Relaxed surfaces of HfTi2O6 (I41/amd)

Miller indices refer to the conventional cell with roughly a = 3.9 Å, c = 29.4 Å. A slab's termination, or an adsorbate's site, needn't be the most stable one. Unless it was free, the lattice is the bulk crystal's, which may come from another functional.

A (103) slab (6 Hf, 36 O and 12 Ti atoms), relaxed in r2SCAN+rVV10:
54
Lattice="3.8478 0 0 -1.9239 15.9028 0 0 0 24.6346" pbc="T T F"
O 0 0.271 7.579
O 1.924 5.189 7.553
O 0 10.601 7.641
O 0 7.622 8.123
O 1.924 2.235 8.384
Hf 1.924 6.988 8.37
O 1.924 12.658 8.38
Ti 0 12.203 8.525
Ti 0 1.754 8.57
O 0 14.201 8.79
O 0 3.747 9.029
Ti 1.924 4.063 8.981
Hf 1.924 14.754 9.008
O 1.924 9.031 9.072
Ti 0 9.445 9.051
O 1.924 5.927 9.973
O 0 11.226 10.021
O 0 0.752 10.051
O 1.924 3.588 11.097
O 0 8.964 11.093
O 1.924 14.393 11.064
Ti 0 0.226 12.044
O 1.924 0.602 12.046
Hf 1.924 5.488 11.985
Ti 0 10.697 11.983
O 1.924 11.062 12.042
O 0 6.01 12.155
O 0 12.607 12.48
O 0 2.113 12.589
Ti 1.924 2.489 12.59
O 1.924 7.555 12.593
Hf 1.924 13.13 12.65
Ti 0 7.92 12.651
O 0 9.654 13.541
O 1.924 15.03 13.538
O 1.924 4.224 13.571
O 1.924 1.963 14.583
O 0 7.391 14.613
O 1.924 12.69 14.662
Hf 1.924 3.863 15.627
Ti 0 9.172 15.584
O 1.924 9.586 15.563
O 0 14.871 15.606
Ti 1.924 14.554 15.653
O 0 4.416 15.844
Ti 1.924 0.96 16.065
Ti 0 6.415 16.109
O 0 0.479 16.25
O 1.924 5.959 16.254
Hf 1.924 11.629 16.265
O 0 10.995 16.512
O 0 8.017 16.994
O 1.924 2.444 17.055
O 1.924 13.428 17.081

A (001) slab (2 Hf, 12 O and 4 Ti atoms), relaxed in r2SCAN+rVV10 with the first 6 atoms held:
18
Lattice="3.8478 0 0 0 3.8478 0 0 0 28.228" pbc="T T F"
O 1.924 1.924 12.573
Ti 0 1.924 12.925
O 0 0 13.319
O 0 1.924 14.909
Hf 0 0 15.478
O 1.924 0 16.047
O 3.843 0 7.456
Hf 1.92 0 8.104
O 1.919 1.924 8.661
O 1.924 0 10.204
Ti 1.925 1.924 10.615
O 0 1.924 10.976
O 0.015 0 17.638
Ti 1.822 0 18.045
O 2.012 1.924 18.379
O 1.792 0 19.976
Ti 2.042 1.924 20.282
O 3.691 1.924 20.799

A (101) slab (6 Hf, 36 O and 12 Ti atoms), relaxed in r2SCAN+rVV10:
54
Lattice="3.8478 0 0 -1.9239 14.9428 0 0 0 26.0494" pbc="T T F"
O 0 7.91 7.378
O 1.924 5.373 7.457
Hf 1.924 7.335 7.748
O 1.924 9.471 8.063
Ti 0 9.848 8.342
O 0 11.632 8.387
O 0 0.61 8.752
O 1.924 2.736 9.009
Ti 1.924 4.661 9.126
Ti 0 2.309 9.309
O 0 4.358 9.254
O 1.924 6.75 9.59
O 0 9.854 10.119
Ti 0 11.97 10.227
O 1.924 12.353 10.337
O 0 13.931 10.411
Hf 1.924 14.542 10.491
O 0 1.728 10.997
O 1.924 4.776 11.278
Hf 1.924 6.846 11.64
O 0 7.392 11.747
O 1.924 8.979 11.955
Ti 0 9.335 12.045
O 0 11.294 12.128
O 1.924 14.775 12.552
Ti 0 1.764 13.047
O 1.924 2.133 12.961
Ti 1.924 4.097 13.003
O 0 3.728 13.088
O 1.924 6.029 13.498
O 0 9.51 13.922
Ti 0 11.469 14.004
O 1.924 11.826 14.094
O 0 13.412 14.303
Hf 1.924 13.958 14.409
O 0 1.085 14.772
O 1.924 4.134 15.052
Hf 1.924 6.262 15.558
O 0 6.873 15.638
O 1.924 8.451 15.712
Ti 0 8.834 15.822
O 0 10.95 15.93
O 1.924 14.055 16.46
Ti 1.924 3.553 16.74
O 1.924 1.503 16.795
Ti 0 1.2 16.923
O 0 3.126 17.04
O 1.924 5.251 17.297
O 0 9.172 17.662
Ti 0 10.956 17.708
O 1.924 11.333 17.986
Hf 1.924 13.469 18.301
O 0 0.489 18.592
O 0 12.894 18.671

A (116) slab (10 Hf, 60 O and 20 Ti atoms), relaxed in r2SCAN+rVV10:
90
Lattice="5.4416 0 0 0 16.9177 0 0 0 26.6164" pbc="T T F"
O 3.969 5.498 7.535
O 2.833 13.957 7.535
O 4.07 0.108 7.643
O 2.732 8.567 7.643
O 2.857 2.753 7.707
O 3.945 11.211 7.707
Hf 3.965 7.232 8.502
Hf 2.837 15.691 8.502
Ti 3.036 4.311 8.599
Ti 3.766 12.77 8.599
Ti 3.903 1.558 8.707
Ti 2.899 10.017 8.707
O 4.234 3.485 9.639
O 2.825 6.214 9.636
O 2.568 11.944 9.639
O 3.977 14.673 9.636
O 2.731 0.677 9.71
O 4.071 9.136 9.71
O 0.116 7.143 9.799
O 1.245 15.602 9.799
O 0.069 1.37 9.9
O 1.445 4.098 9.859
O 1.291 9.828 9.9
O 5.357 12.557 9.859
Ti 0.218 3.063 10.847
Ti 1.142 11.522 10.847
Hf 1.337 5.97 10.931
Hf 0.024 14.429 10.931
Ti 1.259 0.309 11
Ti 0.101 8.768 11
O 0.017 4.758 11.849
O 1.344 13.217 11.849
O 1.424 2.039 11.906
O 5.378 10.498 11.906
O 1.335 7.792 11.97
O 0.025 16.251 11.97
O 4.163 2.632 12.282
O 4.082 8.384 12.315
O 2.639 11.09 12.282
O 2.72 16.843 12.315
O 2.706 5.697 12.418
O 4.096 14.156 12.418
Ti 2.884 1.669 13.2
Ti 3.918 10.128 13.2
Hf 4.085 4.521 13.308
Hf 2.717 12.98 13.308
Ti 2.884 7.372 13.416
Ti 3.918 15.831 13.416
O 2.706 3.345 14.199
O 4.096 11.804 14.199
O 4.082 0.657 14.301
O 4.163 6.41 14.334
O 2.72 9.116 14.301
O 2.639 14.869 14.334
O 1.335 1.249 14.647
O 0.025 9.708 14.647
O 1.424 7.002 14.71
O 5.378 15.461 14.71
O 0.017 4.284 14.767
O 1.344 12.743 14.767
Ti 0.101 0.273 15.616
Ti 1.259 8.732 15.616
Hf 1.337 3.071 15.686
Hf 0.024 11.53 15.686
Ti 0.218 5.979 15.769
Ti 1.142 14.438 15.769
O 0.069 7.672 16.716
O 1.291 16.131 16.716
O 0.116 1.899 16.818
O 1.445 4.943 16.758
O 1.245 10.357 16.818
O 5.357 13.402 16.758
O 2.731 8.364 16.906
O 4.071 16.823 16.906
O 2.825 2.828 16.981
O 4.234 5.556 16.978
O 3.977 11.287 16.981
O 2.568 14.015 16.978
Ti 3.903 7.483 17.91
Ti 2.899 15.942 17.91
Ti 3.036 4.73 18.017
Ti 3.766 13.189 18.017
Hf 3.965 1.81 18.115
Hf 2.837 10.268 18.115
O 2.857 6.289 18.909
O 3.945 14.748 18.909
O 2.732 0.475 18.974
O 4.07 8.934 18.974
O 3.969 3.544 19.082
O 2.833 12.002 19.082

A (100) slab (12 Hf, 72 O and 24 Ti atoms), relaxed in r2SCAN+rVV10:
108
Lattice="3.8478 0 0 0 29.6368 0 0 0 24.6195" pbc="T T F"
O 0 7.788 7.076
O 1.924 29.258 7.076
O 1.924 15.556 7.371
O 0 17.706 7.351
O 1.924 19.34 7.351
O 0 21.49 7.371
Hf 0 0.131 7.529
Hf 1.924 7.278 7.529
O 1.924 9.436 7.543
O 0 11.628 7.532
O 1.924 25.418 7.532
O 0 27.611 7.543
O 0 2.118 7.579
O 1.924 5.291 7.579
Ti 1.924 17.333 7.656
Ti 0 19.713 7.656
Ti 0 9.861 7.758
Ti 1.924 27.185 7.758
Hf 1.924 14.827 9.226
Hf 0 22.219 9.226
Ti 0 2.557 9.336
Ti 1.924 4.852 9.336
Ti 0 12.244 9.305
O 1.924 12.632 9.35
O 0 14.206 9.255
O 1.924 22.84 9.255
O 0 24.414 9.35
Ti 1.924 24.802 9.305
O 0 0.423 9.438
O 1.924 6.986 9.438
O 1.924 17.021 9.436
O 0 20.025 9.436
O 1.924 2.907 9.451
O 0 4.502 9.451
O 0 10.14 9.513
O 1.924 26.906 9.513
O 1.924 15.365 11.231
O 0 21.682 11.231
O 0 11.866 11.289
O 1.924 25.18 11.289
Hf 0 -0.001 11.448
O 0 2.096 11.37
O 1.924 5.313 11.37
Hf 1.924 7.41 11.448
Ti 1.924 17.356 11.423
O 0 17.727 11.375
O 1.924 19.319 11.375
Ti 0 19.69 11.423
O 0 7.959 11.455
O 1.924 9.563 11.462
Ti 0 9.922 11.496
Ti 1.924 27.124 11.496
O 0 27.483 11.462
O 1.924 29.087 11.455
Ti 0 12.306 13.124
Ti 1.924 24.74 13.124
Ti 0 2.538 13.197
O 1.924 2.909 13.245
O 0 4.5 13.245
Ti 1.924 4.871 13.197
O 1.924 12.665 13.158
O 0 14.268 13.164
Hf 1.924 14.818 13.171
O 1.924 16.914 13.249
O 0 20.132 13.249
Hf 0 22.228 13.171
O 1.924 22.778 13.164
O 0 24.381 13.158
O 0 10.361 13.33
O 1.924 26.685 13.33
O 0 0.546 13.388
O 1.924 6.863 13.388
O 0 12.088 15.106
O 1.924 24.958 15.106
O 0 2.203 15.183
O 1.924 5.206 15.183
O 1.924 15.241 15.182
O 0 17.725 15.169
O 1.924 19.321 15.169
O 0 21.805 15.182
O 1.924 9.595 15.27
Ti 0 9.984 15.314
Ti 1.924 17.375 15.283
Ti 0 19.671 15.283
Ti 1.924 27.063 15.314
O 0 27.451 15.27
Hf 0 0.009 15.393
Hf 1.924 7.4 15.393
O 0 8.021 15.365
O 1.924 29.025 15.365
Ti 0 12.366 16.861
Ti 1.924 24.68 16.861
Ti 0 2.514 16.964
Ti 1.924 4.895 16.964
O 1.924 16.937 17.041
O 0 20.109 17.041
O 0 10.6 17.087
O 1.924 12.792 17.077
Hf 1.924 14.95 17.091
Hf 0 22.096 17.091
O 0 24.254 17.077
O 1.924 26.446 17.087
O 0 0.738 17.249
O 1.924 6.671 17.249
O 1.924 2.888 17.269
O 0 4.521 17.269
O 0 14.44 17.543
O 1.924 22.606 17.543
